Relaxed structures: Fm-3m NaBr(100) on P63/mmc AgAlO2(10-10)

4 cells of NaBr(100) on 2 of AgAlO2(10-10), with [001] along [1-210]; the film is strained by +3.8% and −2.6% in the plane and +0.1% along its normal. The learned potential PET-MAD placed the film on the substrate, for up to three pairs of terminations. DFT then relaxed up to 6 Å on each side of the interface, with the rest of the substrate held and the rest of the film rigid, and the same atoms of each slab alone.

The interface (32 Ag, 32 Al, 28 Br, 28 Na and 64 O atoms), relaxed in r2SCAN+rVV10:
184
Lattice="5.7384 0 0 0 12.2236 0 0 0 53.76" pbc="T T F"
Ag 0.002 3.053 7.172
Ag 2.872 3.053 7.172
O 2.868 0.948 7.353
O 5.737 0.948 7.353
O 2.867 5.158 7.353
O 5.737 5.158 7.353
Al 1.434 0.211 8.19
Al 4.303 0.211 8.19
Al 1.434 5.895 8.189
Al 4.303 5.895 8.189
O 2.868 7.041 8.891
O 5.737 7.041 8.891
Ag 0.001 9.167 8.893
Ag 2.87 9.167 8.893
O 2.868 11.29 8.893
O 5.737 11.29 8.893
Ag 1.435 3.055 9.769
Ag 4.304 3.055 9.769
O 1.435 0.957 9.878
O 4.304 0.957 9.878
O 1.434 5.152 9.878
O 4.303 5.152 9.878
Al 0 6.134 10.642
Al 2.869 6.134 10.642
Al 0 12.2 10.642
Al 2.869 12.2 10.642
Ag 1.436 9.167 11.429
Ag 4.305 9.167 11.429
O 1.435 7.079 11.457
O 4.304 7.079 11.457
O 1.434 11.254 11.458
O 4.303 11.254 11.458
O 0 0.942 12.299
O 2.869 0.942 12.299
Ag 0.001 3.056 12.275
Ag 2.87 3.056 12.275
O 0 5.169 12.299
O 2.869 5.169 12.299
Al 1.435 0 13.12
Al 4.304 0 13.12
Al 1.435 6.112 13.12
Al 4.304 6.112 13.12
O 0 7.065 13.948
O 2.869 7.065 13.948
Ag 0 9.168 13.948
Ag 2.869 9.168 13.948
O 0 11.27 13.948
O 2.869 11.27 13.948
O 1.435 0.954 14.777
O 4.304 0.954 14.777
Ag 1.435 3.056 14.777
Ag 4.304 3.056 14.777
O 1.435 5.158 14.777
O 4.304 5.158 14.777
Al 0 0 15.605
Al 2.869 0 15.605
Al 0 6.112 15.605
Al 2.869 6.112 15.605
O 1.435 7.065 16.433
O 4.304 7.065 16.433
Ag 1.435 9.168 16.433
Ag 4.304 9.168 16.433
O 1.435 11.27 16.433
O 4.304 11.27 16.433
O 0 0.954 17.262
O 2.869 0.954 17.262
Ag 0 3.056 17.262
Ag 2.869 3.056 17.262
O 0 5.158 17.262
O 2.869 5.158 17.262
Al 1.435 0 18.09
Al 4.304 0 18.09
Al 1.435 6.112 18.09
Al 4.304 6.112 18.09
O 0 7.065 18.918
O 2.869 7.065 18.918
Ag 0 9.168 18.918
Ag 2.869 9.168 18.918
O 0 11.27 18.918
O 2.869 11.27 18.918
O 1.435 0.954 19.746
O 4.304 0.954 19.746
Ag 1.435 3.056 19.746
Ag 4.304 3.056 19.746
O 1.435 5.158 19.746
O 4.304 5.158 19.746
Al 0 0 20.575
Al 2.869 0 20.575
Al 0 6.112 20.575
Al 2.869 6.112 20.575
O 1.436 7.056 21.402
O 4.303 7.057 21.401
Ag 1.435 9.168 21.414
Ag 4.304 9.168 21.414
O 1.434 11.279 21.401
O 4.305 11.279 21.401
O 0.001 0.969 22.241
O 2.87 0.963 22.243
O 0.001 5.149 22.244
O 2.87 5.143 22.242
Ag 0.001 3.059 22.289
Ag 2.87 3.053 22.289
Al 1.435 0.024 23.047
Al 4.305 0.024 23.047
Al 1.436 6.088 23.048
Al 4.304 6.089 23.048
O 0.001 7.088 23.825
O 2.87 7.059 23.836
O 2.87 11.248 23.824
O 0.001 11.277 23.835
Ag 0.002 9.185 23.919
Ag 2.871 9.151 23.92
O 1.449 0.94 24.788
O 4.292 0.941 24.787
O 1.424 5.171 24.789
O 4.318 5.172 24.789
Ag 1.436 3.056 24.861
Ag 4.306 3.056 24.861
Al 2.871 6.248 25.498
Al 0.002 6.332 25.485
Al 2.87 12.004 25.485
Al 0.002 12.089 25.495
O 1.457 7.036 26.349
O 4.285 7.039 26.35
O 1.415 11.297 26.347
O 4.327 11.3 26.347
Ag 1.437 9.167 26.495
Ag 4.307 9.17 26.495
Br 0.014 1.725 28.245
Br 2.884 4.431 28.281
Na 2.884 7.371 28.631
Na 0.015 11.004 28.619
Na 2.885 1.357 28.831
Na 0.016 4.815 28.827
Br 0.013 7.832 29.128
Br 2.883 10.579 29.138
Br 2.883 1.62 31.715
Br 0.013 4.553 31.711
Na 0.014 1.563 31.763
Na 2.882 4.606 31.762
Br 2.882 7.54 31.841
Br 0.014 10.854 31.847
Na 0.013 7.795 31.883
Na 2.883 10.607 31.887
Br 0.013 1.558 34.753
Na 2.882 1.558 34.753
Na 0.013 4.614 34.753
Br 2.882 4.614 34.753
Br 0.013 7.67 34.753
Na 2.882 7.67 34.753
Na 0.013 10.726 34.753
Br 2.882 10.726 34.753
Na 0.013 1.558 37.7
Br 2.882 1.558 37.7
Br 0.013 4.614 37.7
Na 2.882 4.614 37.7
Na 0.013 7.67 37.7
Br 2.882 7.67 37.7
Br 0.013 10.726 37.7
Na 2.882 10.726 37.7
Br 0.013 1.558 40.648
Na 2.882 1.558 40.648
Na 0.013 4.614 40.648
Br 2.882 4.614 40.648
Br 0.013 7.67 40.648
Na 2.882 7.67 40.648
Na 0.013 10.726 40.648
Br 2.882 10.726 40.648
Na 0.024 1.565 43.615
Br 2.888 1.556 43.579
Br 0.018 4.612 43.579
Na 2.893 4.621 43.615
Na 0.024 7.677 43.615
Br 2.888 7.668 43.579
Br 0.018 10.724 43.579
Na 2.893 10.733 43.615
Na 2.887 1.558 46.474
Na 0.018 4.614 46.474
Na 2.887 7.67 46.474
Na 0.018 10.726 46.474
Br 0.018 1.555 46.605
Br 2.887 4.611 46.605
Br 0.018 7.667 46.605
Br 2.887 10.723 46.605

The strained slab of Fm-3m NaBr(100) alone (28 Br and 28 Na atoms), relaxed in r2SCAN+rVV10:
56
Lattice="5.7384 0 0 0 12.2236 0 0 0 32" pbc="T T F"
Br 0.015 1.565 7.101
Br 2.881 4.615 7.099
Br 0.021 7.664 7.1
Br 2.888 10.725 7.097
Na 2.885 1.569 7.232
Na 0.006 4.644 7.231
Na 2.893 7.675 7.234
Na 0.019 10.74 7.235
Na 0.017 1.564 10.077
Br 2.884 1.552 10.12
Br 0.013 4.616 10.12
Na 2.884 4.615 10.079
Na 0.015 7.672 10.083
Br 2.885 7.671 10.122
Br 0.015 10.723 10.12
Na 2.888 10.726 10.078
Br 0.011 1.558 13.052
Na 2.88 1.558 13.052
Na 0.011 4.614 13.052
Br 2.88 4.614 13.052
Br 0.011 7.67 13.052
Na 2.88 7.67 13.052
Na 0.011 10.726 13.052
Br 2.88 10.726 13.052
Na 0.011 1.558 15.999
Br 2.88 1.558 15.999
Br 0.011 4.614 15.999
Na 2.88 4.614 15.999
Na 0.011 7.67 15.999
Br 2.88 7.67 15.999
Br 0.011 10.726 15.999
Na 2.88 10.726 15.999
Br 0.011 1.558 18.946
Na 2.88 1.558 18.946
Na 0.011 4.614 18.946
Br 2.88 4.614 18.946
Br 0.011 7.67 18.946
Na 2.88 7.67 18.946
Na 0.011 10.726 18.946
Br 2.88 10.726 18.946
Na 0.022 1.565 21.913
Br 2.885 1.556 21.878
Br 0.016 4.612 21.878
Na 2.891 4.62 21.913
Na 0.022 7.676 21.913
Br 2.885 7.668 21.878
Br 0.016 10.724 21.878
Na 2.891 10.732 21.913
Na 2.885 1.558 24.772
Na 0.016 4.614 24.772
Na 2.885 7.67 24.772
Na 0.016 10.726 24.772
Br 0.015 1.555 24.903
Br 2.885 4.611 24.903
Br 0.015 7.666 24.903
Br 2.885 10.722 24.903
